Relaxed structures from a DFT study of interstitial H near the interface of amorphous SiO2 on amorphous InGaZnO4 (model 2)

They can include metastable forms and reference structures, such as a clean host or a free molecule. Learned potentials proposed many of the starting structures, and made any amorphous part.

A periodic cell (Ga20HIn20O150Si35Zn20, net moment 1 μB), relaxed in r2SCAN:
246
Lattice="11 0 0 0 11 0 0 0 26.7144" pbc="T T T"
In 8.428 5.815 0.067
In 10.977 9.048 0.07
Zn 9.017 1.159 0.222
O 6.938 1.461 0.231
O 3.536 9.07 0.15
O 7.247 3.963 0.516
Zn 10.758 3.514 0.601
O 6.701 6.882 0.718
Zn 5.822 0.085 0.855
O 6.794 9.461 0.873
O 9.731 10.562 1.014
Ga 2.529 10.529 1.111
Zn 2.641 7.573 1.232
O 9.704 7.827 1.286
O 9.52 2.405 1.748
Zn 2.365 2.545 1.721
O 3.935 6.249 1.661
O 4.217 0.077 1.791
O 1.427 9.183 1.808
O 1.032 4.053 2.016
O 9.073 5.36 2.087
O 1.629 0.855 2.171
In 8.468 9.256 2.28
Zn 10.565 0.751 2.449
Zn 10.676 6.611 2.391
In 7.95 3.512 2.516
In 5.698 6.653 2.565
O 3.625 3.359 2.856
O 1.475 6.844 2.934
In 2.827 5.243 3.166
O 7.437 7.652 3.442
Ga 4.558 10.262 3.45
O 6.734 5.064 3.622
Ga 1.623 8.597 3.641
O 8.937 10.829 3.584
O 3.53 8.762 3.69
O 6.365 10.248 3.712
O 6.703 2.217 3.821
In 0.067 3.654 3.82
Ga 8.464 5.998 3.854
Zn 4.636 2.379 4.097
O 0.154 1.665 4.225
Zn 1.905 0.835 4.3
O 9.122 4.063 4.395
O 4.415 6.26 4.395
O 10.039 6.759 4.429
O 3.864 0.608 4.518
Ga 7.418 0.501 4.638
H 6.9 2.782 4.596
O 0.926 10.031 4.624
O 1.544 4.666 5.081
Zn 6.852 8.617 5.108
Zn 10.15 0.137 5.155
Ga 5.684 5.149 5.329
Ga 3.702 7.706 5.45
O 1.785 7.788 5.538
O 4.511 3.662 5.609
O 8.691 1.336 5.752
O 5.033 8.992 5.941
In 0.221 6.344 6.14
O 6.623 6.696 6.114
O 8.232 9.583 6.078
Ga 2.716 3.645 6.181
O 6.22 0.921 6.285
O 2.336 1.817 6.267
O 7.021 4.164 6.347
In 4.338 0.031 6.543
In 9.094 3.265 6.459
Ga 1.092 9.474 6.473
O -0.001 10.969 6.948
O 3.975 6.658 7.021
O 9.528 5.307 7.104
Zn 6.178 2.678 7.33
Ga 7.719 5.765 7.302
O 2.701 9.867 7.266
Zn 7.913 0.437 7.413
Ga 0.902 1.476 7.443
O 10.842 8.32 7.424
O 10.928 3.034 7.481
Zn 5.559 7.736 7.503
Ga 9.014 8.836 7.543
O 2.772 4.123 7.946
O 8.055 2.318 8.172
O 1.061 6.113 8.198
O 8.171 7.395 8.322
Ga 2.97 5.979 8.38
O 4.422 0.625 8.596
Zn 0.137 4.468 8.788
O 8.39 10.111 8.792
Zn 3.35 2.499 8.877
O 5.391 3.06 9.03
O 7.191 5.22 9.046
O 5.413 8.765 9.041
O 1.687 1.405 9.108
Ga 0.652 7.825 9.223
In 3.522 9.724 9.194
O 2.575 7.745 9.554
O 4.185 5.772 9.811
Ga 8.71 6.177 9.791
Ga 8.615 2.722 9.857
Ga 5.657 4.65 9.928
O 0.525 9.583 10.029
Zn 9.845 10.56 10.03
O 9.964 1.502 10.177
O 9.492 4.401 10.181
O 10.309 7.092 10.226
In 7.018 8.941 10.314
In 5.254 1.331 10.465
Ga 0.701 1.976 10.527
O 1.032 3.82 10.794
O 3.665 2.633 10.862
O 7.359 2.158 11.123
Ga 3.703 7.091 11.134
O 3.502 10.609 11.08
O 7.873 7.112 11.167
O 6.102 10.62 11.338
O 8.736 9.737 11.527
Ga 2.728 3.928 11.653
O 5.905 4.738 11.758
In 1.573 10.118 11.754
Zn 10.561 4.671 11.928
O 5.31 7.871 11.866
O 0.911 1.104 12.114
O 2.981 5.693 12.231
In 9.66 7.943 12.239
O 2.716 8.275 12.287
In 7.658 0.405 12.441
Zn 6.919 3.389 12.688
O 10.786 6.304 12.846
In 6.691 6.414 12.772
In 4.408 9.649 12.773
Zn 1.467 7.056 13.172
O 0.308 9.065 13.311
O 2.57 3.433 13.424
O 6.192 1.826 13.495
O 8.077 4.74 13.544
O 10.339 3.467 13.613
O 8.169 7.585 13.827
O 2.444 10.498 13.814
O 9.003 0.742 13.863
In 0.95 2.103 13.904
O 5.601 10.467 14.224
In 3.465 5.082 14.259
O 5.28 6.222 14.412
Si 1.141 9.857 14.496
Si 9.175 4.101 14.583
Si 5.619 0.989 14.769
O 0.175 0.072 15.02
O 2.171 6.505 15.083
O 4.162 1.546 15.233
Si 9.532 10.992 15.158
O 8.965 9.506 15.338
O 8.303 3.034 15.443
Si 8.172 8.113 15.355
O 4.03 8.238 15.622
O 1.645 2.481 15.746
Si 5.304 7.238 15.71
O 9.861 5.019 15.755
O 6.608 8.147 15.803
O 1.438 8.917 15.769
O 6.6 1.158 16.066
Si 3.172 2.419 16.142
Si 2.524 7.766 16.057
O 3.885 3.991 16.159
O 9.193 0.792 16.512
Si 7.989 1.864 16.506
O 8.879 7.245 16.502
O 5.103 6.226 16.962
Si 9.403 5.842 17.078
Si 4.656 4.75 17.431
O 2.554 7.507 17.638
O 3.184 1.951 17.677
O 5.92 3.894 17.869
O 8.236 5.081 17.902
O 7.982 2.433 18.017
O 10.562 6.17 18.16
O 0.755 0.783 18.405
Si 7.405 3.845 18.521
O 3.636 4.838 18.654
Si 2.026 1.772 18.784
Si 2.576 7.917 19.203
O 1.402 3.189 19.25
O 9.868 9.776 19.253
O 2.989 9.455 19.46
Si 10.855 0.055 19.557
Si 10.855 6.548 19.716
O 1.127 7.534 19.785
O 2.891 1.082 19.974
O 3.646 7.044 20.024
O 7.378 3.885 20.131
Si 3.795 5.451 20.154
O 9.923 1.137 20.346
O 9.684 7.426 20.434
O 0.124 5.146 20.505
Si 2.554 10.605 20.528
Si 9.289 8.991 20.6
O 0.957 10.51 20.628
Si 1.258 3.989 20.651
O 5.254 5.234 20.736
O 2.652 4.735 21.033
O 7.696 9.054 20.958
Si 6.503 4.46 21.371
Si 9.393 0.594 21.79
O 0.985 2.855 21.772
O 9.818 9.981 21.834
O 7.77 0.543 21.894
O 3.183 10.476 21.983
O 7.35 5.5 22.238
Si 7.236 10.017 22.214
O 5.904 3.257 22.265
O 5.644 9.888 22.305
O 10.037 1.522 22.94
Si 4.397 10.62 23.013
Si 0.465 2.264 23.174
O 4.865 1.12 23.365
O 9.624 4.978 23.386
O 8.843 7.406 23.361
Si 8.273 5.883 23.506
Si 5.315 2.64 23.616
O 7.828 9.725 23.705
O 1.385 1.213 24.017
O 3.966 3.39 24.176
O 0.492 3.488 24.215
O 0.928 6.027 24.265
Si 8.871 8.671 24.374
O 3.903 9.941 24.384
Si 10.783 4.897 24.484
O 6.461 2.786 24.769
O 3.197 7.379 24.793
O 10.293 9.205 24.845
O 7.567 5.63 24.907
Si 2.039 6.4 25.381
O 5.574 8.312 25.434
Si 3.995 8.674 25.371
Si 1.211 1.274 25.644
Si 3.456 3.549 25.703
O 8.159 8.16 25.772
O 2.738 4.981 25.894
O 10.243 4.908 26.036
O 10.788 1.836 26.181
O 2.383 2.374 26.231
O 1.534 10.818 26.263
Si 6.351 2.913 26.385
Si 6.733 8.224 26.525
O 1.286 7.176 26.582
O 4.752 3.217 26.662

A periodic cell (Ga20HIn20O150Si35Zn20, net moment 1 μB), relaxed in r2SCAN:
246
Lattice="11 0 0 0 11 0 0 0 26.7144" pbc="T T T"
In 8.392 5.827 0.109
In 10.939 9.047 0.066
O 3.493 9.074 0.144
Zn 8.995 1.19 0.245
O 6.952 1.487 0.161
O 7.217 3.986 0.53
Zn 10.715 3.533 0.611
O 6.677 6.926 0.739
Zn 5.834 0.18 0.899
O 6.744 9.504 0.884
O 9.697 10.567 1.001
Ga 2.502 10.539 1.089
Zn 2.61 7.583 1.223
O 9.66 7.82 1.288
Zn 2.329 2.559 1.739
O 3.894 6.255 1.66
O 4.183 0.111 1.753
O 9.517 2.444 1.808
O 1.394 9.197 1.794
O 0.987 4.086 2.027
O 9.002 5.351 2.143
O 1.576 0.863 2.158
In 8.425 9.276 2.267
Zn 10.617 6.623 2.426
Zn 10.525 0.753 2.462
In 7.845 3.48 2.572
In 5.662 6.668 2.569
O 3.524 3.371 2.936
O 1.426 6.874 2.951
In 2.751 5.259 3.155
Ga 4.541 10.346 3.425
O 6.586 2.098 3.464
O 7.398 7.688 3.457
Ga 1.593 8.632 3.622
O 8.909 10.863 3.556
O 6.656 5.111 3.719
O 3.487 8.859 3.705
O 6.34 10.263 3.732
In 10.954 3.64 3.78
Ga 8.392 6.027 3.877
Zn 4.779 2.484 4.046
Zn 1.897 0.846 4.237
O 0.161 1.681 4.296
O 4.328 6.361 4.351
O 9.993 6.753 4.442
O 3.837 0.695 4.476
Ga 7.351 0.725 4.465
O 9.034 4.041 4.468
O 0.88 10.04 4.62
O 1.466 4.637 5.109
Zn 6.852 8.767 5.077
Zn 10.09 0.105 5.153
H 7.342 3.921 5.379
Ga 5.478 5.302 5.403
Ga 3.679 7.801 5.427
O 1.776 7.806 5.547
O 4.459 3.743 5.622
O 8.656 1.36 5.708
O 5.027 9.03 5.965
In 0.221 6.321 6.12
O 6.627 6.673 6.138
O 8.288 9.562 6.111
O 6.193 0.937 6.226
Ga 2.676 3.632 6.184
O 7.006 4.109 6.279
O 2.438 1.787 6.381
In 4.273 0.118 6.497
Ga 1.075 9.461 6.462
In 9.26 3.174 6.552
O 4.044 6.604 6.934
O 9.54 5.25 7.04
O 10.974 10.95 6.954
Zn 7.889 0.35 7.306
Zn 6.229 2.573 7.329
Ga 7.805 5.824 7.282
O 2.68 9.899 7.259
O 10.858 8.303 7.438
Ga 0.973 1.37 7.484
Zn 5.592 7.772 7.47
O 0.053 2.969 7.556
Ga 9.048 8.825 7.583
O 2.718 4.131 7.989
O 1.121 6.137 8.148
O 8.098 2.277 8.165
O 8.237 7.366 8.349
Ga 3.036 6.051 8.351
O 4.476 0.605 8.585
Zn 0.702 4.324 8.763
O 8.368 10.098 8.8
Zn 3.396 2.461 8.857
O 5.402 3.06 8.967
O 7.235 5.163 8.95
O 5.42 8.709 9.054
O 1.737 1.345 9.158
Ga 0.662 7.791 9.218
In 3.558 9.721 9.168
O 2.61 7.735 9.519
O 4.25 5.786 9.767
Ga 8.756 6.071 9.811
Ga 8.619 2.675 9.879
Ga 5.704 4.638 9.874
O 0.501 9.533 10.045
Zn 9.821 10.526 10.05
O 9.975 1.459 10.18
O 10.355 7.004 10.23
In 7.035 8.889 10.319
O 9.36 4.331 10.375
In 5.293 1.302 10.459
Ga 0.7 1.928 10.54
O 1.059 3.79 10.748
O 3.722 2.627 10.842
O 7.339 2.066 11.11
Ga 3.751 7.067 11.12
O 7.899 7.058 11.147
O 3.506 10.583 11.063
O 6.091 10.562 11.338
O 8.733 9.688 11.545
Ga 2.756 3.89 11.642
O 5.969 4.707 11.699
In 1.587 10.086 11.738
Zn 10.528 4.632 11.943
O 5.345 7.84 11.872
O 0.929 1.078 12.128
O 3.03 5.655 12.202
In 9.688 7.892 12.221
O 2.74 8.239 12.261
In 7.618 0.329 12.485
Zn 6.96 3.353 12.648
In 6.724 6.368 12.762
In 4.425 9.624 12.758
O 10.818 6.262 12.856
Zn 1.495 7.025 13.151
O 0.328 9.034 13.292
O 2.564 3.409 13.409
O 6.195 1.833 13.509
O 10.347 3.431 13.635
O 8.081 4.698 13.565
O 8.201 7.54 13.818
O 2.465 10.459 13.802
O 8.992 0.705 13.872
In 0.955 2.075 13.918
In 3.477 5.05 14.249
O 5.643 10.464 14.192
O 5.294 6.187 14.39
Si 1.154 9.827 14.479
Si 9.183 4.067 14.604
Si 5.632 0.977 14.773
O 0.185 0.044 15.004
O 2.189 6.476 15.074
O 4.167 1.503 15.247
Si 9.541 10.956 15.16
Si 8.187 8.075 15.342
O 8.995 9.461 15.335
O 8.324 2.999 15.473
O 4.044 8.212 15.595
O 1.663 2.468 15.75
Si 5.318 7.211 15.682
O 9.871 4.995 15.766
O 6.614 8.132 15.76
O 1.447 8.887 15.753
Si 2.54 7.743 16.043
O 6.608 1.128 16.074
O 3.914 3.964 16.148
Si 3.189 2.398 16.15
O 9.2 0.748 16.52
Si 7.999 1.825 16.525
O 8.852 7.204 16.511
O 5.129 6.204 16.94
Si 9.406 5.814 17.09
Si 4.675 4.734 17.422
O 2.575 7.505 17.626
O 3.192 1.952 17.69
O 5.93 3.876 17.884
O 8.259 5.034 17.924
O 7.978 2.389 18.038
O 10.563 6.17 18.163
O 0.755 0.788 18.399
Si 7.413 3.809 18.541
O 3.637 4.841 18.629
Si 2.023 1.777 18.789
Si 2.583 7.923 19.19
O 9.855 9.786 19.246
O 1.396 3.192 19.256
Si 10.853 0.057 19.549
O 2.999 9.461 19.452
Si 10.858 6.56 19.716
O 1.129 7.549 19.765
O 2.881 1.087 19.982
O 3.646 7.045 20.013
Si 3.802 5.453 20.131
O 7.382 3.858 20.152
O 9.932 1.148 20.339
O 9.688 7.439 20.436
O 0.137 5.164 20.512
Si 2.551 10.604 20.524
Si 9.282 9.002 20.597
O 0.954 10.497 20.612
Si 1.263 3.999 20.655
O 5.269 5.241 20.691
O 2.668 4.733 21.02
O 7.688 9.063 20.955
Si 6.484 4.449 21.371
Si 9.385 0.608 21.777
O 0.983 2.88 21.787
O 9.811 9.995 21.827
O 7.762 0.559 21.867
O 3.173 10.481 21.981
O 5.833 3.257 22.243
Si 7.226 10.036 22.203
O 7.308 5.481 22.269
O 5.634 9.906 22.299
O 10.02 1.539 22.929
Si 4.384 10.627 23.016
Si 0.442 2.286 23.18
O 4.849 1.124 23.388
O 9.582 4.999 23.407
O 8.779 7.422 23.364
Si 8.227 5.896 23.531
Si 5.275 2.655 23.614
O 7.82 9.76 23.695
O 1.358 1.237 24.029
O 3.919 3.389 24.18
O 0.445 3.501 24.229
O 0.896 6.032 24.272
Si 8.838 8.688 24.375
O 3.877 9.938 24.375
Si 10.743 4.913 24.502
O 6.431 2.852 24.747
O 3.168 7.379 24.794
O 10.276 9.19 24.835
O 7.535 5.662 24.942
Si 2.01 6.404 25.385
O 5.542 8.318 25.442
Si 3.964 8.677 25.369
Si 1.177 1.293 25.655
Si 3.428 3.554 25.712
O 8.122 8.215 25.782
O 2.71 4.987 25.902
O 10.207 4.93 26.055
O 10.757 1.856 26.198
O 2.352 2.387 26.252
O 1.497 10.831 26.256
Si 6.339 2.947 26.369
Si 6.698 8.264 26.537
O 1.254 7.179 26.584
O 4.733 3.22 26.661

A periodic cell (Ga20HIn20O150Si35Zn20, charge -1), relaxed in r2SCAN:
246
Lattice="11 0 0 0 11 0 0 0 26.7144" pbc="T T T"
O 6.982 1.441 0.11
In 8.386 5.809 0.146
In 0.029 9.011 0.075
Zn 8.995 1.083 0.189
O 3.523 9.069 0.151
O 7.208 3.966 0.515
Zn 10.643 3.475 0.619
O 6.736 7.004 0.742
O 6.834 9.581 0.958
O 9.762 10.501 0.983
Ga 2.567 10.559 1.097
Zn 2.747 7.569 1.244
Zn 6.039 0.341 1.342
O 9.789 7.724 1.285
O 9.45 2.343 1.709
Zn 2.246 2.631 1.731
O 4.046 6.228 1.685
O 4.235 0.044 1.832
O 1.444 9.226 1.793
O 0.914 4.139 2.009
O 1.595 0.89 2.115
O 8.998 5.284 2.133
Zn 10.818 6.367 2.211
In 8.534 9.162 2.266
Zn 10.538 0.775 2.42
In 7.85 3.407 2.567
In 5.802 6.637 2.601
O 1.593 6.869 2.832
O 3.498 3.332 2.946
O 6.545 1.834 3.193
In 2.902 5.277 3.213
O 7.515 7.627 3.472
Ga 4.525 10.243 3.496
O 8.943 10.794 3.524
O 6.686 4.999 3.644
Ga 1.608 8.6 3.591
O 3.502 8.746 3.715
O 6.325 10.143 3.786
In 0.039 3.801 3.896
Zn 4.797 2.367 3.962
Ga 8.566 5.861 4.008
Zn 1.893 0.861 4.189
O 0.183 1.752 4.229
O 10.491 6.05 4.236
Ga 7.351 0.599 4.41
O 9.021 3.852 4.389
O 4.415 6.26 4.444
O 3.81 0.635 4.483
O 0.895 10.038 4.58
Zn 10.13 0.194 5.096
O 1.67 4.615 5.139
Zn 6.811 8.582 5.143
Ga 5.717 5.112 5.329
Ga 3.67 7.721 5.448
H 8.449 6.442 5.499
O 1.72 7.795 5.493
O 4.601 3.579 5.588
O 8.584 1.272 5.652
O 4.957 9.028 5.986
O 8.213 9.518 6.112
O 6.121 0.963 6.23
Ga 2.82 3.561 6.167
In 0.327 6.253 6.155
O 6.371 6.687 6.278
O 2.413 1.75 6.377
In 9.007 3.178 6.427
O 7.059 4.202 6.399
Ga 1.054 9.462 6.428
In 4.233 0.097 6.514
O 10.95 10.947 6.905
O 3.763 6.759 7.066
O 9.612 5.219 7.201
Ga 7.771 5.822 7.198
Zn 7.78 0.323 7.264
Zn 6.126 2.692 7.25
O 2.621 9.898 7.282
Ga 0.893 1.421 7.439
O 10.875 2.939 7.429
O 10.854 8.287 7.435
Zn 5.404 7.729 7.565
Ga 9.03 8.816 7.556
O 2.832 4.073 7.928
O 8.011 2.208 8.139
O 1.044 6.052 8.24
O 8.22 7.361 8.312
Ga 2.929 5.899 8.402
O 4.395 0.605 8.609
Zn 10.921 4.463 8.65
O 8.336 10.085 8.789
Zn 3.309 2.445 8.881
O 5.396 3.055 9.007
O 7.194 5.219 9.009
O 1.634 1.365 9.133
O 5.347 8.731 9.114
Ga 0.627 7.789 9.231
In 3.474 9.721 9.181
O 2.525 7.752 9.611
Ga 8.572 2.679 9.803
O 4.17 5.767 9.811
Ga 8.676 6.147 9.77
Ga 5.667 4.658 9.88
Zn 9.793 10.561 10.008
O 0.442 9.541 10.058
O 9.923 1.485 10.199
O 9.458 4.351 10.179
O 10.296 7.03 10.242
In 7.007 8.952 10.292
In 5.29 1.348 10.41
Ga 0.657 1.969 10.54
O 3.671 2.599 10.859
O 1.027 3.777 10.87
O 7.336 2.14 11.109
Ga 3.673 7.09 11.133
O 7.851 7.116 11.146
O 3.45 10.571 11.08
O 6.07 10.624 11.328
O 8.702 9.732 11.533
Ga 2.735 3.888 11.658
O 5.908 4.736 11.727
In 1.534 10.09 11.746
Zn 10.554 4.669 11.901
O 5.277 7.86 11.893
O 0.875 1.076 12.123
O 2.967 5.667 12.226
In 9.644 7.93 12.21
O 2.689 8.252 12.327
In 7.626 0.394 12.442
Zn 6.919 3.391 12.658
In 6.676 6.412 12.748
In 4.38 9.65 12.763
O 10.753 6.288 12.861
Zn 1.44 7.025 13.168
O 0.272 9.063 13.308
O 2.614 3.397 13.44
O 6.192 1.845 13.503
O 8.073 4.73 13.54
O 10.341 3.458 13.623
O 8.156 7.577 13.816
O 2.421 10.495 13.817
O 8.969 0.732 13.869
In 0.957 2.096 13.894
In 3.47 5.077 14.243
O 5.593 10.48 14.204
O 5.285 6.202 14.409
Si 1.116 9.849 14.487
Si 9.174 4.096 14.58
Si 5.614 0.996 14.764
O 0.155 0.062 15.024
O 2.162 6.479 15.084
O 4.157 1.543 15.238
Si 9.513 10.986 15.158
Si 8.157 8.106 15.341
O 8.951 9.497 15.342
O 8.302 3.038 15.456
O 4.017 8.225 15.591
O 1.638 2.478 15.745
Si 5.296 7.233 15.692
O 9.857 5.021 15.754
O 6.591 8.154 15.784
O 1.418 8.894 15.752
Si 2.514 7.753 16.036
O 6.591 1.158 16.066
Si 3.168 2.428 16.135
O 3.885 3.999 16.156
O 9.178 0.786 16.516
Si 7.98 1.864 16.51
O 8.847 7.234 16.497
O 5.103 6.234 16.956
Si 9.396 5.843 17.075
Si 4.657 4.757 17.427
O 2.561 7.509 17.62
O 3.188 1.98 17.676
O 5.922 3.904 17.872
O 8.245 5.072 17.913
O 7.968 2.428 18.026
O 10.556 6.193 18.152
O 0.769 0.807 18.398
Si 7.403 3.845 18.533
O 3.644 4.853 18.656
Si 2.035 1.797 18.786
Si 2.584 7.937 19.178
O 9.879 9.801 19.246
O 1.413 3.21 19.264
O 3.003 9.477 19.419
Si 10.874 0.073 19.552
Si 10.861 6.574 19.706
O 1.133 7.562 19.76
O 2.906 1.102 19.967
O 3.651 7.07 20.009
O 7.374 3.898 20.142
Si 3.811 5.479 20.151
O 9.954 1.169 20.337
O 9.698 7.455 20.432
O 0.141 5.177 20.498
Si 2.58 10.616 20.507
Si 9.304 9.021 20.6
O 0.983 10.517 20.609
Si 1.272 4.018 20.663
O 5.276 5.284 20.728
O 2.669 4.765 21.034
O 7.716 9.081 20.968
Si 6.496 4.474 21.386
Si 9.406 0.629 21.776
O 0.992 2.9 21.792
O 9.845 10.02 21.817
O 7.783 0.577 21.853
O 3.232 10.471 21.944
O 5.842 3.265 22.23
Si 7.269 10.053 22.227
O 7.344 5.479 22.289
O 5.683 9.888 22.342
O 10.036 1.559 22.928
Si 4.413 10.616 23.019
Si 0.461 2.301 23.19
O 4.871 1.12 23.363
O 9.636 5.065 23.425
O 8.768 7.465 23.37
Si 5.297 2.649 23.606
Si 8.259 5.928 23.552
O 7.91 9.823 23.704
O 1.385 1.244 24.014
O 3.939 3.373 24.173
O 0.457 3.514 24.235
O 0.969 6.026 24.304
Si 8.892 8.72 24.397
O 3.867 9.923 24.355
Si 10.785 4.936 24.533
O 6.461 2.849 24.724
O 3.267 7.36 24.819
O 10.361 9.154 24.83
O 7.57 5.693 24.96
Si 2.099 6.391 25.409
Si 4.021 8.694 25.386
O 5.615 8.425 25.468
Si 1.206 1.277 25.648
Si 3.464 3.525 25.716
O 8.176 8.304 25.811
O 2.791 4.976 25.921
O 10.232 4.934 26.075
O 10.768 1.812 26.163
O 2.351 2.398 26.242
O 1.572 10.827 26.24
Si 6.371 2.9 26.353
O 4.76 3.148 26.647
O 1.351 7.157 26.613
Si 6.759 8.373 26.583

A periodic cell (Ga20HIn20O150Si35Zn20, net moment 1 μB), relaxed in r2SCAN:
246
Lattice="11 0 0 0 11 0 0 0 26.7144" pbc="T T T"
In 8.379 5.774 0.09
In 10.993 9.032 0.061
Zn 9.004 1.136 0.239
O 6.974 1.436 0.161
O 3.514 9.054 0.155
O 7.238 3.942 0.544
Zn 10.698 3.484 0.614
O 6.704 6.91 0.734
O 6.8 9.485 0.906
Zn 5.893 0.17 1.022
O 9.74 10.53 0.994
Ga 2.531 10.519 1.117
Zn 2.683 7.568 1.252
O 9.736 7.784 1.266
Zn 2.324 2.557 1.72
O 3.97 6.232 1.688
O 4.214 0.04 1.809
O 9.513 2.389 1.785
O 1.428 9.17 1.815
O 0.983 4.092 2.006
O 9.075 5.33 2.101
O 1.605 0.851 2.154
Zn 10.772 6.463 2.181
In 8.497 9.21 2.26
Zn 10.545 0.722 2.456
In 7.89 3.436 2.603
In 5.732 6.655 2.591
O 1.488 6.814 2.918
O 3.494 3.312 2.981
In 2.856 5.247 3.2
O 6.59 1.991 3.358
O 7.469 7.648 3.442
Ga 4.545 10.247 3.479
O 8.928 10.807 3.538
O 6.752 5.066 3.64
Ga 1.593 8.568 3.64
O 3.508 8.742 3.699
In 0.08 3.612 3.815
O 6.347 10.182 3.761
Ga 8.52 5.987 3.852
Zn 4.803 2.384 4.014
Zn 1.906 0.818 4.261
O 0.156 1.637 4.255
Ga 7.346 0.657 4.433
O 9.165 4.073 4.406
O 4.43 6.253 4.416
O 10.209 6.734 4.378
O 3.843 0.621 4.493
O 0.898 10.007 4.614
O 1.553 4.637 5.095
Zn 6.861 8.665 5.123
Zn 10.073 0.086 5.152
Ga 5.729 5.133 5.327
Ga 3.704 7.716 5.448
H 8.756 6.718 5.452
O 1.778 7.776 5.533
O 8.62 1.339 5.646
O 4.569 3.636 5.594
O 5.006 9.019 5.96
Ga 2.772 3.604 6.144
O 8.294 9.56 6.095
O 6.164 0.963 6.233
In 0.286 6.308 6.163
O 6.53 6.72 6.189
O 2.366 1.788 6.296
In 9.04 3.235 6.417
O 7.062 4.221 6.388
In 4.286 0.081 6.517
Ga 1.077 9.472 6.461
O 10.97 10.959 6.931
O 3.902 6.696 7.036
O 9.578 5.279 7.169
Zn 7.845 0.381 7.288
Zn 6.154 2.695 7.26
Ga 7.743 5.805 7.291
O 2.671 9.889 7.266
Ga 0.887 1.463 7.421
O 10.893 3.002 7.421
O 10.866 8.305 7.446
Zn 5.499 7.744 7.521
Ga 9.043 8.832 7.573
O 2.807 4.103 7.903
O 8.037 2.262 8.131
O 1.059 6.079 8.216
O 8.205 7.391 8.343
Ga 2.955 5.938 8.379
O 4.407 0.621 8.591
Zn 10.982 4.483 8.69
O 8.358 10.116 8.781
Zn 3.329 2.487 8.865
O 5.4 3.065 8.995
O 7.187 5.237 9.044
O 1.657 1.41 9.098
O 5.388 8.749 9.068
Ga 0.647 7.811 9.238
In 3.509 9.725 9.18
O 2.555 7.751 9.567
Ga 8.587 2.693 9.813
O 4.166 5.761 9.81
Ga 8.697 6.166 9.805
Ga 5.653 4.65 9.905
O 0.478 9.568 10.041
Zn 9.812 10.57 10.02
O 9.948 1.501 10.17
O 9.473 4.374 10.166
O 10.312 7.058 10.241
In 7.018 8.949 10.297
In 5.277 1.349 10.42
Ga 0.68 1.983 10.521
O 3.681 2.634 10.842
O 1.031 3.804 10.83
O 7.342 2.148 11.102
Ga 3.685 7.086 11.132
O 3.471 10.592 11.069
O 7.864 7.12 11.168
O 6.08 10.625 11.311
O 8.714 9.736 11.525
Ga 2.731 3.909 11.653
O 5.907 4.739 11.738
In 1.55 10.108 11.744
Zn 10.566 4.67 11.914
O 5.29 7.866 11.87
O 0.895 1.096 12.104
O 2.973 5.68 12.231
In 9.648 7.941 12.239
O 2.696 8.263 12.293
In 7.618 0.393 12.446
Zn 6.921 3.391 12.667
In 6.678 6.414 12.765
In 4.386 9.648 12.759
O 10.767 6.296 12.855
Zn 1.454 7.039 13.171
O 0.288 9.064 13.301
O 2.594 3.409 13.426
O 6.18 1.842 13.488
O 8.075 4.737 13.532
O 10.337 3.463 13.611
O 8.156 7.581 13.826
O 2.431 10.492 13.805
O 8.979 0.726 13.854
In 0.948 2.099 13.891
O 5.605 10.477 14.187
In 3.461 5.074 14.256
O 5.275 6.213 14.408
Si 1.127 9.852 14.485
Si 9.171 4.099 14.577
Si 5.611 0.993 14.757
O 0.162 0.068 15.007
O 2.163 6.494 15.081
Si 9.52 10.985 15.149
O 4.152 1.532 15.232
O 8.96 9.496 15.34
O 8.296 3.032 15.435
Si 8.16 8.107 15.355
O 4.019 8.233 15.607
O 1.636 2.475 15.736
Si 5.293 7.234 15.703
O 9.851 5.017 15.753
O 6.593 8.148 15.796
O 1.425 8.907 15.754
Si 2.515 7.761 16.049
O 6.594 1.152 16.052
Si 3.163 2.414 16.136
O 3.879 3.986 16.153
O 9.184 0.789 16.502
Si 7.981 1.861 16.497
O 8.856 7.234 16.505
O 5.09 6.223 16.955
Si 9.393 5.835 17.08
Si 4.648 4.746 17.427
O 2.548 7.511 17.631
O 3.172 1.956 17.673
O 5.914 3.892 17.863
O 8.235 5.068 17.912
O 7.969 2.423 18.01
O 10.554 6.17 18.158
O 0.752 0.782 18.405
Si 7.396 3.834 18.523
O 3.629 4.832 18.651
Si 2.021 1.773 18.786
Si 2.574 7.916 19.197
O 1.395 3.184 19.264
O 9.869 9.776 19.255
O 2.99 9.454 19.457
Si 10.857 0.053 19.561
Si 10.851 6.547 19.715
O 1.126 7.531 19.779
O 2.894 1.082 19.968
O 3.646 7.042 20.013
O 7.362 3.865 20.133
Si 3.792 5.449 20.15
O 9.928 1.139 20.35
O 9.683 7.427 20.436
O 0.12 5.146 20.507
Si 2.56 10.605 20.526
Si 9.289 8.992 20.602
O 0.963 10.51 20.629
Si 1.254 3.99 20.662
O 5.251 5.233 20.732
O 2.649 4.739 21.034
O 7.697 9.054 20.963
Si 6.487 4.441 21.375
Si 9.392 0.594 21.791
O 0.983 2.868 21.794
O 9.822 9.982 21.833
O 7.769 0.544 21.888
O 3.198 10.485 21.976
Si 7.241 10.018 22.221
O 5.865 3.24 22.256
O 7.34 5.465 22.253
O 5.651 9.875 22.323
O 10.034 1.519 22.945
Si 4.399 10.606 23.025
Si 0.457 2.265 23.19
O 4.877 1.099 23.401
O 9.615 4.989 23.413
O 8.802 7.405 23.362
Si 8.253 5.879 23.521
Si 5.307 2.629 23.625
O 7.85 9.742 23.707
O 1.378 1.213 24.032
O 3.95 3.361 24.192
O 0.466 3.479 24.242
O 0.931 6.006 24.306
Si 8.869 8.667 24.38
O 3.872 9.907 24.372
Si 10.768 4.893 24.515
O 6.46 2.823 24.761
O 3.202 7.347 24.829
O 10.313 9.159 24.833
O 7.543 5.635 24.922
Si 2.05 6.365 25.42
Si 3.99 8.661 25.382
O 5.573 8.331 25.455
Si 1.199 1.258 25.66
Si 3.46 3.514 25.725
O 8.152 8.19 25.784
O 2.752 4.95 25.929
O 10.219 4.903 26.064
O 10.775 1.815 26.196
O 2.372 2.357 26.258
O 1.531 10.8 26.266
Si 6.365 2.899 26.384
Si 6.734 8.26 26.546
O 1.296 7.123 26.635
O 4.757 3.166 26.678
